Relaxed structures: P41212 SiO2(100) on Pnna GeAsSe(001)

3 cells of SiO2(100) on 2 of GeAsSe(001), with [010] along [100]; the film is strained by +2.8% and −0.9% in the plane and −0.1% along its normal. The learned potential PET-MAD placed the film on the substrate, for up to three pairs of terminations. DFT then relaxed up to 6 Å on each side of the interface, with the rest of the substrate held and the rest of the film rigid, and the same atoms of each slab alone.

The interface (32 As, 32 Ge, 96 O, 32 Se and 48 Si atoms), relaxed in r2SCAN+rVV10:
240
Lattice="5.0911 0 0 0 20.3777 0 0 0 56" pbc="T T F"
Se 4.739 1.583 7.394
Se 2.9 8.609 7.392
Se 4.739 11.772 7.394
Se 2.9 18.798 7.392
As 2.148 4.232 7.67
As 0.402 5.965 7.668
As 2.148 14.42 7.67
As 0.402 16.154 7.668
Ge 3.823 0 8.876
Ge 3.823 10.189 8.876
Ge 1.03 2.556 9.068
Ge 1.521 7.64 9.07
Ge 1.03 12.745 9.068
Ge 1.521 17.829 9.07
Ge 3.821 5.096 9.272
Ge 3.821 15.285 9.272
As 2.145 0.879 10.468
As 0.406 9.315 10.474
As 2.145 11.068 10.468
As 0.406 19.503 10.474
Se 4.718 3.491 10.748
Se 2.925 6.698 10.747
Se 4.718 13.68 10.748
Se 2.925 16.887 10.747
Se 2.181 3.502 13.371
Se 0.365 6.687 13.371
Se 2.181 13.691 13.371
Se 0.365 16.875 13.371
As 4.691 0.873 13.606
As 2.945 9.316 13.606
As 4.691 11.062 13.606
As 2.945 19.505 13.606
Ge 1.273 5.094 14.857
Ge 1.273 15.283 14.857
Ge 3.595 2.547 15.032
Ge 4.041 7.642 15.032
Ge 3.595 12.736 15.032
Ge 4.041 17.831 15.032
Ge 1.273 0 15.208
Ge 1.273 10.189 15.208
As 4.691 4.222 16.459
As 2.945 5.967 16.459
As 4.691 14.411 16.459
As 2.945 16.156 16.459
Se 2.181 1.592 16.694
Se 0.365 8.597 16.694
Se 2.181 11.781 16.694
Se 0.365 18.785 16.694
Se 4.726 1.592 19.292
Se 2.91 8.597 19.292
Se 4.726 11.781 19.292
Se 2.91 18.785 19.292
As 2.146 4.222 19.527
As 0.4 5.967 19.527
As 2.146 14.411 19.527
As 0.4 16.156 19.527
Ge 3.818 0 20.778
Ge 3.818 10.189 20.778
Ge 1.05 2.547 20.954
Ge 1.496 7.642 20.954
Ge 1.05 12.736 20.954
Ge 1.496 17.831 20.954
Ge 3.818 5.094 21.129
Ge 3.818 15.283 21.129
As 2.146 0.873 22.38
As 0.4 9.316 22.38
As 2.146 11.062 22.38
As 0.4 19.505 22.38
Se 4.726 3.502 22.615
Se 2.91 6.687 22.615
Se 4.726 13.691 22.615
Se 2.91 16.875 22.615
Se 2.014 3.542 25.05
As 4.726 0.865 25.21
Se 0.422 6.907 25.269
Se 2.357 13.837 25.351
As 2.997 19.469 25.43
Se 0.296 16.921 25.494
As 4.756 11.153 25.734
As 2.989 9.487 25.772
Ge 3.854 2.835 26.401
Ge 1.402 5.203 26.625
Ge 1.275 0.042 26.887
Ge 1.268 15.28 26.855
Ge 4.08 7.658 26.99
Ge 3.602 12.796 27.129
Ge 4.068 18.047 27.16
Ge 1.305 10.396 27.377
As 4.881 4.255 28.245
Se 2.61 1.529 28.284
As 3.076 5.887 28.322
As 3.038 16.088 28.383
Se 0.984 8.301 28.507
As 4.838 14.346 28.537
Se 1.942 12.182 28.718
Se 0.362 19.177 28.674
O 4.675 11.122 29.64
O 0.055 5.086 30.147
O 4.057 18.166 30.177
Si 2.114 2.132 30.518
O 3.181 3.313 30.726
O 0.598 2.567 30.792
Si 1.401 8.833 30.803
O 2.537 9.949 30.803
Si 2.435 15.91 30.753
Si 4.115 10.464 30.947
O 1.278 16.987 30.991
Si 4.703 3.85 31.061
O 1.908 14.468 31.296
Si 4.792 17.336 31.292
O 2.4 0.825 31.404
O 2.005 7.482 31.421
O 5.032 9.134 31.361
O 3.898 15.964 31.431
O 4.131 11.268 32.36
O 4.691 4.201 32.637
O 4.726 17.944 32.776
Si 2.101 14.041 32.876
Si 2.478 0.479 32.993
Si 2.341 7.158 32.98
O 3.886 6.71 33.091
O 1.06 12.841 33.124
O 3.612 13.62 33.227
O 4.017 0.098 33.29
O 1.359 5.97 33.439
Si 4.624 12.382 33.396
O 1.463 19.67 33.395
Si 4.902 5.532 33.528
Si 5.011 19.25 33.643
O 2.029 1.784 33.833
O 1.826 15.326 33.822
O 2.03 8.489 33.85
O 4.592 11.872 34.933
O 4.603 5.161 35.059
O 4.709 18.796 35.155
Si 1.773 2.167 35.386
Si 1.773 8.96 35.386
Si 1.773 15.752 35.386
O 0.242 2.634 35.598
O 0.242 9.427 35.598
O 0.242 16.22 35.598
O 2.788 3.378 35.722
O 2.788 10.171 35.722
O 2.788 16.963 35.722
Si 4.319 3.846 35.934
Si 4.319 10.638 35.934
Si 4.319 17.431 35.934
O 2.086 0.893 36.325
O 2.086 7.685 36.325
O 2.086 14.478 36.325
O 4.514 4.286 37.474
O 4.514 11.079 37.474
O 4.514 17.871 37.474
Si 2.281 0.449 37.862
Si 2.281 7.241 37.862
Si 2.281 14.034 37.862
O 3.812 6.775 38.076
O 3.812 13.567 38.076
O 3.812 20.36 38.076
O 1.266 6.031 38.197
O 1.266 12.824 38.197
O 1.266 19.616 38.197
Si 4.826 5.564 38.411
Si 4.826 12.356 38.411
Si 4.826 19.149 38.411
O 1.969 1.725 38.799
O 1.969 8.518 38.799
O 1.969 15.31 38.799
O 4.634 5.122 39.949
O 4.634 11.914 39.949
O 4.634 18.707 39.949
Si 1.773 2.167 40.337
Si 1.773 8.96 40.337
Si 1.773 15.752 40.337
O 0.242 2.634 40.55
O 0.242 9.427 40.55
O 0.242 16.22 40.55
O 2.788 3.378 40.673
O 2.788 10.171 40.673
O 2.788 16.963 40.673
Si 4.319 3.846 40.886
Si 4.319 10.638 40.886
Si 4.319 17.431 40.886
O 2.086 0.893 41.276
O 2.086 7.685 41.276
O 2.086 14.478 41.276
O 4.514 4.286 42.425
O 4.514 11.079 42.425
O 4.514 17.871 42.425
Si 2.281 0.449 42.813
Si 2.281 7.241 42.813
Si 2.281 14.034 42.813
O 3.812 6.775 43.027
O 3.812 13.567 43.027
O 3.812 20.36 43.027
O 1.266 6.031 43.148
O 1.266 12.824 43.148
O 1.266 19.616 43.148
Si 4.826 5.564 43.362
Si 4.826 12.356 43.362
Si 4.826 19.149 43.362
O 1.969 1.725 43.75
O 1.969 8.518 43.75
O 1.969 15.31 43.75
O 4.659 5.119 44.913
O 4.659 11.912 44.913
O 4.659 18.704 44.913
Si 1.808 2.126 45.306
Si 1.808 8.918 45.306
Si 1.808 15.711 45.306
O 0.28 2.619 45.548
O 0.28 9.412 45.548
O 0.28 16.204 45.548
O 2.818 3.356 45.602
O 2.818 10.149 45.602
O 2.818 16.941 45.602
Si 4.335 3.811 45.816
Si 4.335 10.604 45.816
Si 4.335 17.397 45.816
O 2.144 0.821 46.191
O 2.144 7.614 46.191
O 2.144 14.406 46.191
O 4.505 4.39 47.349
O 4.505 11.183 47.349
O 4.505 17.975 47.349
Si 4.865 5.838 47.84
Si 4.865 12.631 47.84
Si 4.865 19.423 47.84
Si 2.224 0.77 47.853
Si 2.224 7.563 47.853
Si 2.224 14.355 47.853
O 3.749 0.087 48.127
O 1.267 6.174 48.138
O 3.749 6.88 48.127
O 1.267 12.967 48.138
O 3.749 13.672 48.127
O 1.267 19.759 48.138
O 1.896 2.059 48.593
O 1.896 8.851 48.593
O 1.896 15.644 48.593

The strained slab of P41212 SiO2(100) alone (96 O and 48 Si atoms), relaxed in r2SCAN+rVV10:
144
Lattice="5.0911 0 0 0 20.3777 0 0 0 32" pbc="T T F"
O 0.001 5.298 6.865
O 4.716 12.215 6.937
O 3.704 16.846 6.961
O 3.126 3.366 7.222
O 0.199 9.524 7.345
O 2.824 10.235 7.274
O 0.496 2.661 7.516
Si 4.614 4.072 7.624
Si 1.704 9.209 7.559
Si 4.331 10.915 7.622
Si 2.017 2.379 7.657
Si 2.638 16.129 8.027
O 1.22 16.929 8.013
O 2.081 7.767 8.071
O 2.241 14.574 8.076
O 2.423 0.93 8.162
Si 4.741 17.204 8.206
O 4.667 18.731 8.76
O 4.466 4.19 9.27
O 4.344 10.93 9.287
O 3.76 16.397 9.257
Si 2.261 7.203 9.596
Si 2.213 13.94 9.579
O 1.165 12.736 9.749
Si 2.516 0.538 9.762
O 3.78 6.73 9.791
O 1.237 6.001 9.893
O 3.699 13.464 9.934
Si 4.798 5.522 10.124
Si 4.749 12.267 10.108
O 4.05 0.339 10.189
Si 5.008 19.398 10.185
O 1.516 19.722 10.156
O 1.954 1.873 10.47
O 1.942 8.499 10.509
O 1.799 15.189 10.545
O 4.667 18.629 11.555
O 4.629 5.136 11.686
O 4.698 11.9 11.689
Si 1.762 2.17 12.051
Si 1.762 8.963 12.051
Si 1.762 15.755 12.051
O 0.231 2.638 12.264
O 0.231 9.43 12.264
O 0.231 16.223 12.264
O 2.777 3.381 12.387
O 2.777 10.174 12.387
O 2.777 16.966 12.387
Si 4.308 3.849 12.6
Si 4.308 10.642 12.6
Si 4.308 17.434 12.6
O 2.075 0.896 12.99
O 2.075 7.688 12.99
O 2.075 14.481 12.99
O 4.503 4.289 14.139
O 4.503 11.082 14.139
O 4.503 17.874 14.139
Si 2.27 0.452 14.528
Si 2.27 7.244 14.528
Si 2.27 14.037 14.528
O 3.801 6.778 14.741
O 3.801 13.57 14.741
O 3.801 20.363 14.741
O 1.254 6.034 14.863
O 1.254 12.827 14.863
O 1.254 19.62 14.863
Si 4.815 5.567 15.076
Si 4.815 12.359 15.076
Si 4.815 19.152 15.076
O 1.958 1.728 15.465
O 1.958 8.521 15.465
O 1.958 15.313 15.465
O 4.623 5.125 16.615
O 4.623 11.917 16.615
O 4.623 18.71 16.615
Si 1.762 2.17 17.003
Si 1.762 8.963 17.003
Si 1.762 15.755 17.003
O 0.231 2.638 17.215
O 0.231 9.43 17.215
O 0.231 16.223 17.215
O 2.777 3.381 17.338
O 2.777 10.174 17.338
O 2.777 16.966 17.338
Si 4.308 3.849 17.551
Si 4.308 10.642 17.551
Si 4.308 17.434 17.551
O 2.075 0.896 17.942
O 2.075 7.688 17.942
O 2.075 14.481 17.942
O 4.503 4.289 19.09
O 4.503 11.082 19.09
O 4.503 17.874 19.09
Si 2.27 0.452 19.479
Si 2.27 7.244 19.479
Si 2.27 14.037 19.479
O 3.801 6.778 19.692
O 3.801 13.57 19.692
O 3.801 20.363 19.692
O 1.254 6.034 19.814
O 1.254 12.827 19.814
O 1.254 19.62 19.814
Si 4.815 5.567 20.027
Si 4.815 12.359 20.027
Si 4.815 19.152 20.027
O 1.958 1.728 20.416
O 1.958 8.521 20.416
O 1.958 15.313 20.416
O 4.648 5.122 21.578
O 4.648 11.915 21.578
O 4.648 18.707 21.578
Si 1.797 2.129 21.972
Si 1.797 8.921 21.972
Si 1.797 15.714 21.972
O 0.269 2.622 22.214
O 0.269 9.415 22.214
O 0.269 16.207 22.214
O 2.807 3.359 22.267
O 2.807 10.152 22.267
O 2.807 16.944 22.267
Si 4.324 3.814 22.482
Si 4.324 10.607 22.482
Si 4.324 17.4 22.482
O 2.133 0.824 22.857
O 2.133 7.617 22.857
O 2.133 14.41 22.857
O 4.494 4.393 24.014
O 4.494 11.186 24.014
O 4.494 17.978 24.014
Si 2.213 0.773 24.519
Si 4.854 5.841 24.506
Si 2.213 7.566 24.519
Si 4.854 12.634 24.506
Si 2.213 14.358 24.519
Si 4.854 19.427 24.506
O 3.737 0.09 24.792
O 1.256 6.177 24.803
O 3.737 6.883 24.792
O 1.256 12.97 24.803
O 3.737 13.676 24.792
O 1.256 19.762 24.803
O 1.885 2.062 25.259
O 1.885 8.854 25.259
O 1.885 15.647 25.259

The interface (32 As, 32 Ge, 96 O, 32 Se and 48 Si atoms), relaxed in r2SCAN+rVV10:
240
Lattice="5.0911 0 0 0 20.3777 0 0 0 57.6" pbc="T T F"
Se 2.9 8.609 7.149
Se 2.9 18.798 7.149
Se 4.739 1.583 7.151
Se 4.739 11.772 7.151
As 2.148 4.232 7.427
As 0.402 5.965 7.425
As 2.148 14.42 7.427
As 0.402 16.154 7.425
Ge 3.823 0 8.633
Ge 3.823 10.189 8.633
Ge 1.03 2.556 8.825
Ge 1.521 7.64 8.827
Ge 1.03 12.745 8.825
Ge 1.521 17.829 8.827
Ge 3.821 5.096 9.029
Ge 3.821 15.285 9.029
As 2.145 0.879 10.225
As 0.406 9.315 10.231
As 2.145 11.068 10.225
As 0.406 19.503 10.231
Se 4.718 3.491 10.505
Se 2.925 6.698 10.504
Se 4.718 13.68 10.505
Se 2.925 16.887 10.504
Se 2.181 3.502 13.128
Se 0.365 6.687 13.128
Se 2.181 13.691 13.128
Se 0.365 16.875 13.128
As 4.691 0.873 13.363
As 2.945 9.316 13.363
As 4.691 11.062 13.363
As 2.945 19.505 13.363
Ge 1.273 5.094 14.614
Ge 1.273 15.283 14.614
Ge 3.595 2.547 14.789
Ge 4.041 7.642 14.789
Ge 3.595 12.736 14.789
Ge 4.041 17.831 14.789
Ge 1.273 0 14.965
Ge 1.273 10.189 14.965
As 4.691 4.222 16.216
As 2.945 5.967 16.216
As 4.691 14.411 16.216
As 2.945 16.156 16.216
Se 2.181 1.592 16.451
Se 0.365 8.597 16.451
Se 2.181 11.781 16.451
Se 0.365 18.785 16.451
Se 4.726 1.592 19.049
Se 2.91 8.597 19.049
Se 4.726 11.781 19.049
Se 2.91 18.785 19.049
As 2.146 4.222 19.284
As 0.4 5.967 19.284
As 2.146 14.411 19.284
As 0.4 16.156 19.284
Ge 3.818 0 20.535
Ge 3.818 10.189 20.535
Ge 1.05 2.547 20.711
Ge 1.496 7.642 20.711
Ge 1.05 12.736 20.711
Ge 1.496 17.831 20.711
Ge 3.818 5.094 20.886
Ge 3.818 15.283 20.886
As 2.146 0.873 22.137
As 0.4 9.316 22.137
As 2.146 11.062 22.137
As 0.4 19.505 22.137
Se 4.726 3.502 22.372
Se 2.91 6.687 22.372
Se 4.726 13.691 22.372
Se 2.91 16.875 22.372
Se 0.137 6.499 24.939
Se 2.297 13.711 24.917
Se 0.478 16.914 24.974
As 2.863 9.318 25.208
As 4.653 11 25.168
As 3.015 19.462 25.235
Se 2.291 3.361 25.455
As 4.54 0.974 25.557
Ge 1.376 15.271 26.418
Ge 1.08 5.04 26.503
Ge 3.897 7.599 26.596
Ge 3.649 12.7 26.612
Ge 4.158 17.815 26.664
Ge 1.324 0.031 26.812
Ge 1.2 10.213 26.815
Ge 3.041 1.786 27.419
As 4.196 4.208 27.862
As 4.814 14.355 28.019
As 3.076 16.102 28.022
As 2.611 6.108 28.127
Se 0.314 8.483 28.223
Se 2.095 11.879 28.198
Se 0.478 18.806 28.326
O 0.03 4.491 29.398
O 4.865 11.431 29.446
Se 3.08 0.889 29.896
O 1.522 16.335 30.82
Si 4.884 4.056 30.93
Si 4.896 11.126 30.934
O 0.817 2.868 31.292
O 3.334 3.711 31.257
Si 2.369 2.399 31.383
O 0.802 9.829 31.441
O 3.425 10.575 31.554
O 4.115 16.394 31.85
O 0.144 5.349 31.857
Si 2.261 9.642 31.938
Si 0.483 17.083 31.881
O 0.212 18.678 31.904
O 0.254 12.274 32.008
Si 2.577 15.986 32.055
O 2.612 14.475 32.617
O 2.479 1.859 32.922
O 2.517 8.474 32.935
O 1.587 16.778 33.112
Si 0.291 5.65 33.418
Si 0.247 19.32 33.407
O 4.311 0.162 33.602
Si 0.389 12.391 33.598
O 1.833 6.065 33.701
O 1.759 19.784 33.683
O 4.391 6.884 33.811
Si 2.791 0.622 33.895
Si 2.845 7.263 33.998
O 1.943 12.523 34.062
Si 2.912 13.832 34.068
O 4.506 13.552 34.16
O 4.995 4.383 34.331
O 4.967 11.022 34.296
O 4.865 18.109 34.377
O 2.626 1.052 35.45
O 2.537 14.651 35.398
O 2.581 7.809 35.479
Si 4.79 3.954 35.876
Si 4.79 10.746 35.876
Si 4.79 17.539 35.876
O 3.259 3.487 36.088
O 3.259 10.279 36.088
O 3.259 17.072 36.088
O 0.714 2.743 36.212
O 0.714 9.536 36.212
O 0.714 16.328 36.212
Si 2.245 2.275 36.424
Si 2.245 9.068 36.424
Si 2.245 15.86 36.424
O 0.012 5.229 36.815
O 0.012 12.021 36.815
O 0.012 18.814 36.815
O 2.439 1.835 37.963
O 2.439 8.628 37.963
O 2.439 15.42 37.963
Si 0.207 5.673 38.352
Si 0.207 12.465 38.352
Si 0.207 19.258 38.352
O 1.738 6.139 38.565
O 1.738 12.931 38.565
O 1.738 19.724 38.565
O 4.282 0.09 38.687
O 4.282 6.882 38.687
O 4.282 13.675 38.687
Si 2.751 0.557 38.9
Si 2.751 7.35 38.9
Si 2.751 14.143 38.9
O 4.985 4.396 39.289
O 4.985 11.188 39.289
O 4.985 17.981 39.289
O 2.559 0.999 40.439
O 2.559 7.792 40.439
O 2.559 14.585 40.439
Si 4.79 3.954 40.827
Si 4.79 10.746 40.827
Si 4.79 17.539 40.827
O 3.259 3.487 41.039
O 3.259 10.279 41.039
O 3.259 17.072 41.039
O 0.714 2.743 41.163
O 0.714 9.536 41.163
O 0.714 16.328 41.163
Si 2.245 2.275 41.375
Si 2.245 9.068 41.375
Si 2.245 15.86 41.375
O 0.012 5.229 41.766
O 0.012 12.021 41.766
O 0.012 18.814 41.766
O 2.439 1.835 42.915
O 2.439 8.628 42.915
O 2.439 15.42 42.915
Si 0.207 5.673 43.303
Si 0.207 12.465 43.303
Si 0.207 19.258 43.303
O 1.738 6.139 43.517
O 1.738 12.931 43.517
O 1.738 19.724 43.517
O 4.282 0.09 43.638
O 4.282 6.882 43.638
O 4.282 13.675 43.638
Si 2.751 0.557 43.852
Si 2.751 7.35 43.852
Si 2.751 14.143 43.852
O 4.985 4.396 44.24
O 4.985 11.188 44.24
O 4.985 17.981 44.24
O 2.525 0.961 45.405
O 2.525 7.753 45.405
O 2.525 14.546 45.405
Si 4.722 3.867 45.727
Si 4.722 10.66 45.727
Si 4.722 17.452 45.727
O 3.176 3.463 45.845
O 3.176 10.256 45.845
O 3.176 17.049 45.845
O 0.647 2.678 46.098
O 0.647 9.47 46.098
O 0.647 16.263 46.098
Si 2.206 2.259 46.322
Si 2.206 9.052 46.322
Si 2.206 15.844 46.322
O 4.96 5.097 46.782
O 4.96 11.889 46.782
O 4.96 18.682 46.782
O 2.466 1.953 47.863
Si 0.261 6.134 47.886
O 2.466 8.746 47.863
Si 0.261 12.927 47.886
O 2.466 15.538 47.863
Si 0.261 19.719 47.886
O 1.784 6.27 48.175
O 1.784 13.062 48.175
O 1.784 19.855 48.175
O 4.255 0.213 48.531
O 4.255 7.006 48.531
O 4.255 13.798 48.531
Si 2.689 0.736 48.954
Si 2.689 7.528 48.954
Si 2.689 14.321 48.954
O 2.389 0.914 50.424
O 2.389 7.707 50.424
O 2.389 14.499 50.424

The strained slab of P41212 SiO2(100) alone (96 O and 48 Si atoms), relaxed in r2SCAN+rVV10:
144
Lattice="5.0911 0 0 0 20.3777 0 0 0 34.56" pbc="T T F"
O 0.04 4.353 6.719
O 5.002 11.458 6.804
Si 4.783 4.138 8.169
O 1.602 16.324 8.213
Si 4.962 11.12 8.271
O 3.216 3.596 8.565
O 0.844 9.807 8.84
O 3.49 10.52 8.906
O 0.583 2.879 8.97
Si 2.106 2.782 9.25
O 4.979 5.315 9.314
Si 2.308 9.629 9.307
O 4.175 16.353 9.26
Si 0.541 17.038 9.263
O 0.23 18.64 9.316
O 0.256 12.231 9.438
Si 2.633 15.949 9.463
O 2.634 14.46 10.059
O 2.483 1.814 10.425
O 2.534 8.483 10.362
O 1.641 16.781 10.506
Si 0.184 5.633 10.84
Si 0.24 19.244 10.826
O 4.301 0.102 11.009
O 1.744 6.06 11.041
Si 0.38 12.337 11.015
O 1.74 19.753 11.115
O 4.303 6.828 11.329
Si 2.8 0.533 11.383
Si 2.759 7.258 11.409
O 1.93 12.496 11.501
Si 2.912 13.788 11.503
O 4.501 13.502 11.602
O 4.96 10.981 11.745
O 5.001 4.328 11.773
O 4.859 18.065 11.816
O 2.537 14.622 12.833
O 2.637 0.99 12.915
O 2.489 7.753 12.91
Si 4.779 3.91 13.318
Si 4.779 10.702 13.318
Si 4.779 17.495 13.318
O 3.248 3.443 13.53
O 3.248 10.235 13.53
O 3.248 17.028 13.53
O 0.702 2.699 13.654
O 0.702 9.492 13.654
O 0.702 16.284 13.654
Si 2.233 2.231 13.867
Si 2.233 9.024 13.867
Si 2.233 15.816 13.867
O 0.001 5.185 14.257
O 0.001 11.977 14.257
O 0.001 18.77 14.257
O 2.428 1.791 15.406
O 2.428 8.584 15.406
O 2.428 15.376 15.406
Si 0.195 5.628 15.794
Si 0.195 12.421 15.794
Si 0.195 19.214 15.794
O 1.726 6.095 16.008
O 1.726 12.887 16.008
O 1.726 19.68 16.008
O 4.271 0.046 16.129
O 4.271 6.838 16.129
O 4.271 13.631 16.129
Si 2.74 0.513 16.343
Si 2.74 7.306 16.343
Si 2.74 14.099 16.343
O 4.974 4.352 16.731
O 4.974 11.145 16.731
O 4.974 17.937 16.731
O 2.548 0.955 17.881
O 2.548 7.748 17.881
O 2.548 14.54 17.881
Si 4.779 3.91 18.269
Si 4.779 10.702 18.269
Si 4.779 17.495 18.269
O 3.248 3.443 18.482
O 3.248 10.235 18.482
O 3.248 17.028 18.482
O 0.702 2.699 18.605
O 0.702 9.492 18.605
O 0.702 16.284 18.605
Si 2.233 2.231 18.818
Si 2.233 9.024 18.818
Si 2.233 15.816 18.818
O 0.001 5.185 19.208
O 0.001 11.977 19.208
O 0.001 18.77 19.208
O 2.428 1.791 20.357
O 2.428 8.584 20.357
O 2.428 15.376 20.357
Si 0.195 5.628 20.746
Si 0.195 12.421 20.746
Si 0.195 19.214 20.746
O 1.726 6.095 20.959
O 1.726 12.887 20.959
O 1.726 19.68 20.959
O 4.271 0.046 21.08
O 4.271 6.838 21.08
O 4.271 13.631 21.08
Si 2.74 0.513 21.294
Si 2.74 7.306 21.294
Si 2.74 14.099 21.294
O 4.974 4.352 21.683
O 4.974 11.145 21.683
O 4.974 17.937 21.683
O 2.514 0.917 22.847
O 2.514 7.709 22.847
O 2.514 14.502 22.847
Si 4.711 3.823 23.169
Si 4.711 10.616 23.169
Si 4.711 17.408 23.169
O 3.165 3.42 23.288
O 3.165 10.212 23.288
O 3.165 17.005 23.288
O 0.636 2.634 23.54
O 0.636 9.426 23.54
O 0.636 16.219 23.54
Si 2.195 2.215 23.764
Si 2.195 9.008 23.764
Si 2.195 15.8 23.764
O 4.949 5.053 24.224
O 4.949 11.845 24.224
O 4.949 18.638 24.224
O 2.455 1.909 25.306
Si 0.25 6.09 25.329
O 2.455 8.702 25.306
Si 0.25 12.883 25.329
O 2.455 15.494 25.306
Si 0.25 19.675 25.329
O 1.772 6.226 25.618
O 1.772 13.018 25.618
O 1.772 19.811 25.618
O 4.244 0.169 25.973
O 4.244 6.962 25.973
O 4.244 13.754 25.973
Si 2.678 0.692 26.397
Si 2.678 7.484 26.397
Si 2.678 14.277 26.397
O 2.378 0.87 27.866
O 2.378 7.663 27.866
O 2.378 14.455 27.866
